Relaxed structures: amorphous Nb25Ge13Bi5Te57 oxide

A learned potential made each cell by melting and quenching, and DFT then relaxed it at 0 K.

A cell of the glass, with its volume free (Bi2Ge4Nb8O67Te18), relaxed in r2SCAN+rVV10:
99
Lattice="11.4632 0 0 0 11.4632 0 0 0 11.4632" pbc="T T T"
O 7.264 8.873 0.133
O 7.258 2.518 0.332
O 1.293 7.027 0.327
Nb 1.825 5.284 0.445
Te 4.657 10.13 0.606
O 6.727 5.343 0.726
Ge 8.436 5.725 0.687
O 4.367 8.252 0.676
O 4.592 1.638 0.761
Te 5.767 3.571 0.841
Te 2.699 1.774 0.981
O 9.356 4.37 1.229
Nb 10.39 2.799 1.426
O 8.706 7.119 1.724
O 0.492 3.884 1.776
Ge 7.67 8.76 1.834
O 0.237 1.189 2.014
O 2.419 5.274 2.249
Te 4.799 6.981 2.22
O 3.663 10.541 2.195
O 6.956 10.536 2.207
O 2.803 2.66 2.639
O 1.151 9.1 2.586
O 6.319 8.002 2.713
O 9.142 9.317 2.67
O 9.239 1.97 2.755
O 6.678 3.207 3.03
Te 5.968 0.319 3.149
Te 10.414 7.958 3.102
Ge 1.557 3.993 3.325
O 3.749 7.984 3.386
Nb 2.489 9.536 3.613
Te 0.203 0.851 3.86
O 5.492 5.731 3.936
O 9.337 4.249 4.121
O 0.371 5.376 4.06
O 1.873 11.401 4.071
O 0.601 2.646 4.293
Nb 8.245 2.74 4.262
O 7.265 0.854 4.393
Te 5.319 3.929 4.509
O 9.506 6.865 4.464
O 5.259 10.629 4.537
O 10.766 9.183 4.563
O 2.643 4.247 4.751
Te 10.436 5.377 5.305
O 2.113 8.729 5.315
O 7.777 9.478 5.264
O 6.908 3.645 5.474
O 8.992 2.126 5.943
O 9.869 11.178 5.995
Te 6.491 10.563 6.072
Te 4.929 6.811 6.249
Te 9.694 9.303 6.211
O 4.738 4.869 6.306
O 11.42 6.991 6.402
Nb 2.557 4.288 6.623
O 6.793 6.673 6.565
O 3.421 2.41 6.687
O 2.51 6.286 6.7
O 5.419 9.162 6.722
Nb 1.458 7.877 6.95
O 0.913 3.946 7.216
O 0.063 9.445 7.158
Nb 9.14 0.937 7.439
O 2.527 9.717 7.702
O 4.625 0.074 7.759
Te 1.136 11.049 7.825
O 9.066 6.466 7.931
O 8.604 10.581 8.015
O 10.705 1.281 8.244
O 4.557 6.901 8.173
Ge 7.362 6.669 8.258
Te 3.977 1.732 8.359
O 3.364 4.32 8.54
O 7.77 1.677 8.649
Bi 4.526 9.5 8.739
O 2.308 1.084 8.918
O 10.022 4.108 8.909
O 7.065 8.268 8.936
O 1.447 7.706 8.953
O 6.502 5.463 9.157
Te 10.375 5.922 9.308
Bi 0.285 2.948 9.494
Nb 4.581 5.287 9.515
O 0.557 10.561 9.516
O 6.462 10.561 9.621
Te 8.153 9.628 9.94
Te 6.893 1.112 10.26
O 5.24 3.711 10.442
O 8.894 6.129 10.506
O 10.645 8.266 10.509
Te 0.949 8.717 10.551
O 0.344 4.85 10.707
O 3.454 10.44 10.695
O 8.33 0.13 10.914
O 3.553 5.808 10.984
O 10.505 2.201 11.201
O 2.439 3.302 11.355

A cell of the glass, with its volume free (Bi2Ge4Nb8O67Te18), relaxed in r2SCAN+rVV10:
99
Lattice="11.4253 0 0 0 11.4253 0 0 0 11.4253" pbc="T T T"
O 1.689 9.874 0.188
Te 6.191 7.887 0.437
Te 9.521 1.003 0.544
O 5.946 1.311 0.739
O 6.28 9.811 0.848
O 9.963 7.957 0.852
Te 4.965 11.174 1.216
O 10.749 11.17 1.198
O 10.282 2.557 1.297
O 11.199 5.222 1.348
Nb 9.357 4.303 1.448
O 2.864 5.01 1.398
O 7.599 3.346 1.545
O 4.654 7.342 1.59
Nb 5.79 3.07 1.812
O 1.985 0.596 1.905
O 7.285 7.576 1.906
Te 1.129 10.377 1.913
O 3.866 2.344 2.198
O 8.544 0.697 2.332
O 5.358 4.806 2.447
O 8.703 5.681 2.546
Ge 3.902 5.984 2.501
Nb 9.232 7.715 2.462
O 3.018 9.737 2.639
O 2.369 7.128 2.846
O 8.993 9.487 2.962
O 5.447 11.159 3.005
Te 0.478 5.492 3.07
O 10.922 7.047 3.368
Te 2.604 1.946 3.518
O 6.153 2.232 3.51
O 10.581 4.14 3.634
Te 9.302 11.233 3.8
Te 2.965 8.5 4.075
Bi 6.767 5.999 4.21
O 2.869 3.726 4.332
O 4.141 6.068 4.288
O 5.872 8.257 4.472
O 8.6 7.362 4.622
O 1.235 8.983 4.55
Nb 5.801 0.833 4.686
O 3.869 1.128 4.716
O 7.578 11.104 4.663
O 9.412 1.709 4.784
O 7.842 4.054 4.813
Nb 9.677 3.432 5.207
O 5.44 4.236 5.609
O 0.725 0.075 5.683
O 10.172 9.283 5.672
Nb 3.601 4.72 5.767
Te 6.723 9.234 5.753
O 5.403 10.594 5.947
O 10.02 5.607 6.136
O 1.876 5.674 6.068
O 6.445 1.848 6.167
Te 9.516 7.51 6.321
Nb 0.587 9.865 6.289
Ge 6.913 3.58 6.404
O 7.02 6.116 6.522
O 10.946 3.346 6.626
O 0.119 7.666 6.835
O 8.603 3.507 7.029
O 2.27 9.264 7.041
O 4.247 6.143 7.134
O 3.335 3.372 7.186
O 5.817 8.385 7.414
Te 1.452 6.62 7.691
Ge 10.085 4.612 7.78
Te 5.888 6.514 7.951
O 6.271 4.027 8.143
Bi 3.964 10.027 8.212
O 11.272 10.375 8.167
O 0.226 5.405 8.423
O 1.086 2.261 8.47
O 2.984 0.477 8.612
Te 10.723 1.747 8.568
O 8.926 5.768 8.618
Te 7.57 11.073 8.62
Nb 2.965 2.314 8.716
O 7.667 1.522 9.027
O 9.791 8.27 9.079
O 10.129 3.418 9.188
O 4.922 2.056 9.281
O 6.035 10.641 9.501
Te 6.461 2.954 9.733
O 0.984 8.075 9.748
Te 10.804 9.672 9.833
O 8.893 10.622 9.889
O 3.713 8.822 10.107
Te 9.523 6.596 10.241
O 10.9 1.061 10.334
O 2.682 3.344 10.318
O 3.252 6.135 10.254
O 7.776 7.241 10.562
Te 2.374 7.925 11.05
Ge 3.463 4.647 11.177
O 8.902 4.83 11.219
O 5.134 4.018 11.361

A cell of the glass, with its volume free (BiGe4Nb9O70Te19), relaxed in r2SCAN+rVV10:
103
Lattice="11.5939 0 0 0 11.5939 0 0 0 11.5939" pbc="T T T"
Ge 9.121 9.733 0.077
O 1.628 1.687 0.236
O 7.792 1.725 0.172
Nb 2.354 10.061 0.153
O 7.408 9.771 0.254
Te 2.274 3.381 0.719
O 6.695 6.914 0.67
Te 7.589 3.434 1.086
O 2.565 8.271 1.052
O 3.692 5.857 1.248
O 0.751 10.965 1.204
O 10.943 4.253 1.363
O 5.168 9.145 1.38
Ge 10.789 6.028 1.656
O 9.681 9.952 1.778
O 10.606 1.14 1.859
O 3.775 2.599 1.871
O 3.025 10.692 2.108
Te 9.074 0.079 2.379
O 0.744 6.5 2.419
O 9.332 6.638 2.357
O 8.752 3.087 2.527
Te 5.182 10.485 2.734
O 1.086 2.869 2.755
Te 4.62 6.645 2.779
Nb 10.901 3.034 3.012
Te 1.405 11.255 3.065
O 5.363 4.993 3.214
O 7.037 9.918 3.402
Te 3.999 3.205 3.668
O 0.853 9.667 3.713
O 5.719 2.484 3.921
O 10.837 4.759 3.903
O 3.079 6.606 3.918
O 4.603 9.254 4.015
O 9.803 11.374 4.038
Te 1.273 5.698 4.102
Bi 8.565 5.815 4.196
O 3.095 1.678 4.488
O 6.929 7.332 4.458
O 10.709 2.095 4.614
O 5.612 0.015 4.948
Te 6.643 9.087 5.128
O 8.172 1.31 5.325
O 0.663 6.978 5.277
O 9.701 7.208 5.294
Te 10.269 9.529 5.262
Nb 6.341 1.491 5.62
O 2.435 11.086 5.62
Ge 9.869 1.077 5.763
O 8.425 9.567 5.821
Nb 2.79 1.146 6.346
Te 2.878 9.064 6.251
O 4.617 2.576 6.351
O 10.513 11.142 6.373
O 0.897 1.529 6.605
O 6.997 3.537 6.561
O 3.01 4.59 6.597
O 9.512 5.077 6.616
Te 4.971 4.392 6.834
Nb 10.733 6.641 6.821
O 11.052 8.689 6.821
O 4.509 9.418 6.937
O 0.497 5.159 7.057
O 3.039 7.158 7.214
O 9.936 2.133 7.273
O 6.419 0.756 7.42
O 3.841 0.349 7.631
Nb 8.338 4.122 7.832
O 1.932 9.707 7.878
Te 2.103 5.732 7.956
Te 0.181 2.453 8.108
O 2.462 2.401 8.336
O 9.502 7.273 8.25
O 0.568 7.178 8.408
O 7.472 5.546 8.5
O 4.795 4.065 8.681
Te 5.387 11.426 8.723
Te 0.515 9.072 8.927
O 7.594 2.815 9.153
O 9.935 4.344 9.164
O 0.007 0.989 9.257
Ge 3.829 2.689 9.375
O 4.955 1.402 9.746
O 7.098 8.098 9.722
Te 8.587 6.945 9.848
O 7.164 11.563 9.776
Te 8.426 1.328 9.935
O 1.746 8.531 10.368
O 0.944 4.085 10.534
O 1.101 10.876 10.454
O 9.706 8.475 10.64
O 4.38 7.579 10.692
O 3.606 3.439 10.946
Nb 10.742 4.3 10.867
O 3.83 10.6 10.996
O 10.606 2.358 11.127
O 9.896 11.255 11.13
Nb 11.587 0.681 11.305
Te 2.78 6.894 11.397
O 10.909 6.209 11.485
Nb 6.081 8.324 11.458
O 8.658 4.399 11.551

A cell of the glass, with its volume free (Bi2Ge4Nb8O69Te19), relaxed in r2SCAN+rVV10:
102
Lattice="11.4784 0 0 0 11.4784 0 0 0 11.4784" pbc="T T T"
O 1.778 3.764 0.014
O 11.297 1.953 0.19
Te 8.107 3.92 0.245
O 5.272 0.378 0.399
O 1.508 10.305 0.452
Te 2.794 6.685 0.63
O 11.206 5.415 0.653
O 8.364 5.733 0.705
O 5.621 5.861 0.681
O 4.116 8.108 1.069
O 9.618 3.567 1.339
Te 0.443 9.014 1.333
O 10.47 10.718 1.338
O 3.88 2.826 1.574
Te 8.643 10.217 1.711
Bi 0.626 0.847 1.897
O 1.721 7.576 1.949
O 8.021 0.506 2.056
Nb 9.866 5.766 2.112
Te 5.467 7.156 2.099
Te 5.48 0.179 2.244
O 6.172 9.932 2.297
O 10.111 7.495 2.393
O 3.452 11.074 2.485
O 4.033 6.153 2.763
O 0.947 9.895 2.993
O 1.342 2.818 3.051
O 5.924 3.765 3.115
O 10.473 1.427 3.262
Te 4.047 3.651 3.255
O 8.313 5.539 3.438
O 11.019 4.948 3.451
O 8.159 2.818 3.591
O 9.207 10.507 3.772
Nb 8.761 1.097 3.928
Te 2.822 9.99 3.93
O 4.222 1.983 4.191
Te 0.176 3.392 4.372
Nb 7.369 4.351 4.481
O 6.811 0.781 4.657
O 5.874 5.663 4.83
Te 8.428 8.989 4.872
O 4.6 10.8 4.938
Te 1.446 6.539 4.998
O 1.911 11.336 4.998
O 4.882 8.134 5.09
O 1.493 4.491 5.226
O 10.023 8.171 5.396
Nb 5.383 1.414 5.655
O 9.297 1.5 5.741
O 1.407 8.543 5.683
O 8.609 4.026 5.882
O 3.032 6.359 6.011
O 6.004 3.115 6.062
O 8.265 10.424 6.106
Nb 4.927 6.366 6.269
O 7.49 7.909 6.314
Te 5.209 9.519 6.349
O 0.202 6.511 6.414
Ge 11.361 8.431 6.597
O 3.573 1.309 6.699
Te 2.251 0.06 6.929
O 11.004 10.215 6.875
O 0.817 2.201 7.023
O 3.406 9.894 7.033
O 6.805 5.597 7.188
Te 9.312 2.637 7.274
O 6.007 0.518 7.359
O 4.458 4.865 7.496
Ge 9.41 10.703 7.456
O 4.913 7.804 7.575
Ge 7.839 6.907 7.673
Te 1.582 3.551 8.036
O 7.647 2.913 8.132
O 9.466 6.414 8.092
O 9.243 0.793 8.202
Nb 6.007 3.999 8.211
O 0.084 8.182 8.437
O 8.863 9.416 8.522
Bi 2.773 7.971 8.786
O 5.18 2.553 8.99
Te 6.018 0.662 9.25
O 2.382 2.362 9.239
O 7.1 7.412 9.176
O 0.151 3.958 9.273
O 6.309 10.139 9.294
O 4.186 0.246 9.479
O 2.43 9.96 9.48
Te 10.611 6.937 9.558
O 6.367 4.981 9.842
O 4.233 6.945 10.135
Nb 7.724 9.201 10.097
O 9.354 3.939 10.297
Ge 5.959 6.647 10.516
O 9.549 8.037 10.584
O 1.741 7.553 10.767
Te 3.358 10.686 10.998
Te 3.281 2.707 11.06
Nb 11.217 3.703 11.21
O 8.232 10.549 11.268
O 2.531 0.974 11.447
O 6.693 8.101 11.372

A cell of the glass, with its volume free (BiGe5Nb7O65Te18), relaxed in r2SCAN+rVV10:
96
Lattice="11.3305 0 0 0 11.3305 0 0 0 11.3305" pbc="T T T"
O 4.208 0.043 0.037
O 1.785 10.285 0.027
Te 9.959 7.904 0.34
O 5.427 3.79 0.561
O 10.286 3.059 0.695
Te 0.03 11.176 0.693
Te 6.485 5.377 0.814
O 8.18 4.551 1.139
Te 3.352 7.821 1.129
Te 0.929 3.548 1.272
Te 8.596 2.573 1.427
O 10.878 9.49 1.375
O 7.613 7.466 1.468
O 6.284 10.192 1.579
O 9.519 0.43 1.739
O 2.81 2.722 1.683
O 10.7 6.809 1.652
Ge 4.833 11.154 1.653
O 5.016 7.802 1.95
O 5.343 1.461 2.134
O 2.604 6.597 2.313
Nb 6.773 8.597 2.603
O 6.242 5.08 2.739
O 0.467 2.513 2.778
Te 4.286 2.899 2.806
O 3.773 10.384 2.908
O 8.484 9.323 3.133
Ge 9.365 10.816 3.229
O 0.718 5.22 3.313
Te 9.121 5.88 3.508
Te 0.833 7.071 3.457
O 9.703 4.067 3.608
O 10.865 10.365 3.994
O 6.598 7.366 4.111
O 3.772 1.744 4.246
O 8.395 0.473 4.348
O 6.104 10.103 4.419
Nb 0.074 3.521 4.498
O 10.395 6.914 4.468
Nb 6.178 5.575 4.582
O 4.272 5.646 4.736
O 2.008 3.533 4.905
O 4.119 8.336 4.911
O 2.015 9.863 4.932
Te 3.959 10.224 4.875
Te 0.849 0.117 4.982
O 6.29 3.536 5.02
O 8.141 5.496 5.088
O 10.887 2.007 5.285
O 1.685 6.816 5.276
Ge 7.257 10.964 5.414
Ge 3.403 6.887 5.629
Te 3.199 2.6 6.058
O 10.93 4.708 6.058
Te 7.574 2.748 6.166
O 6.603 1.066 6.278
O 2.438 0.937 6.376
O 6.174 5.914 6.58
O 8.114 10.011 6.635
O 0.006 10.897 6.558
Te 9.068 8.383 7.05
O 3.611 6.451 7.292
O 1.864 3.387 7.427
Te 0.732 5.403 7.355
O 5.203 9.578 7.39
O 6.842 3.444 7.739
O 11.065 7.134 7.762
O 9.416 1.112 8.039
O 8.661 5.37 8.092
O 7.652 7.787 8.176
Nb 6.71 5.734 8.278
Nb 10.774 0.08 8.382
O 10.047 9.311 8.411
O 1.323 9.837 8.739
O 0.844 1.272 8.803
O 11.229 4.494 8.836
Ge 0.551 8.265 8.942
O 5.05 4.807 8.965
Te 5.837 9.096 9.007
O 2.049 7.278 9.122
O 5.511 7.185 9.154
O 3.603 2.144 9.293
Nb 1.953 2.812 9.287
Nb 3.536 6.167 9.259
Te 9.357 4.566 9.694
O 2.497 4.676 9.691
O 4 9.118 9.894
Te 2.894 10.712 9.911
Bi 5.907 2.853 9.96
O 7.239 4.743 10.072
O 10.478 11.058 10.392
O 9.543 6.223 10.51
O 0.207 7.976 10.642
O 1.231 2.427 11.093
O 7.817 2.082 11.157
O 3.844 6.518 11.185

A cell of the glass, with its volume free (Bi2Ge4Nb8O67Te18), relaxed in r2SCAN+rVV10:
99
Lattice="11.476 0 0 0 11.476 0 0 0 11.476" pbc="T T T"
O 2.06 6.003 0.003
O 1.935 3.316 0.092
Te 9.714 5.924 0.253
O 7.37 7.969 0.442
O 0.462 7.818 0.459
Te 3.357 4.416 0.558
O 4.821 7.133 0.56
Te 4.521 1.172 0.842
Te 3.969 8.794 0.764
O 6.458 2.702 1.19
O 11.059 5.473 1.497
Ge 9.201 1.86 1.605
O 3.787 2.69 1.844
Nb 1.335 6.61 1.884
O 10.922 1.65 2.033
O 9.91 9.881 2.033
O 2.757 7.803 2.058
O 2.594 5.025 2.181
O 4.772 9.5 2.339
O 8.28 0.562 2.398
O 8.609 3.312 2.403
O 3.608 0.366 2.611
Te 0.475 9.981 2.599
Te 0.459 3.09 2.847
Ge 6.838 3.226 2.919
O 0.232 8.109 3.008
O 6.15 4.828 3.24
Nb 9.062 10.691 3.499
O 1.746 1.949 3.567
O 5.56 2.093 3.614
O 0.962 5.912 3.698
Ge 3.753 10.254 3.68
O 7.846 9.332 3.84
O 2.028 9.905 3.775
Nb 3.737 1.923 3.949
Te 8.004 7.236 3.958
O 10.996 10.697 4.094
Te 4.469 5.568 4.321
O 10.957 3 4.453
O 3.571 3.893 4.467
O 7.521 3.069 4.729
Nb 11.446 7.05 4.836
O 9.659 7.774 4.785
O 4.082 0.149 4.866
O 6.431 7.51 4.972
O 4.273 9.096 4.976
O 8.824 0.47 5.087
O 8.3 5.703 5.178
O 3.202 6.408 5.719
Ge 7.165 4.521 5.769
O 11.129 5.426 5.828
O 5.47 5.024 5.892
O 1.011 8.079 5.868
Te 11.407 1.759 5.996
O 3.023 1.92 6.04
Nb 7.97 1.737 6.204
Te 6.182 9.114 6.223
O 6.302 1.01 6.464
Nb 2.992 8.233 6.49
O 9.814 2.445 6.678
O 2.385 10.313 6.658
Te 3.561 0.268 6.933
O 0.725 3.165 7.004
Bi 2.643 4.202 7.092
O 7.551 3.597 7.189
O 4.909 8.166 7.186
O 7.62 8.174 7.246
Te 10.781 5.059 7.644
O 9.925 9.684 7.595
O 10.114 6.845 7.709
O 11.148 0.64 7.881
O 8.154 0.978 8.147
O 1.068 5.518 8.135
O 6.105 10.268 8.125
O 2.601 7.961 8.168
O 2.545 0.822 8.545
Nb 8.933 8.12 8.54
Te 6.333 0.556 8.617
Te 11.39 10.191 8.621
O 2.987 3.481 9.051
Te 10.257 1.515 9.505
O 8.261 6.702 9.708
O 10.825 8.516 9.678
O 8.089 9.381 9.791
O 10.383 11.14 10.033
Nb 2.449 1.979 10.068
O 0.502 1.848 10.186
O 10.972 5.869 10.239
Te 0.903 7.197 10.181
O 6.908 0.223 10.454
Te 6.396 6.964 10.637
O 4.452 2.378 10.762
Bi 7.253 3.314 10.808
O 9.232 4.198 11.235
O 5.493 9.656 11.158
O 2.899 0.585 11.431
O 9.033 1.658 11.352
O 6.594 5.29 11.438
Te 7.371 10.009 11.419
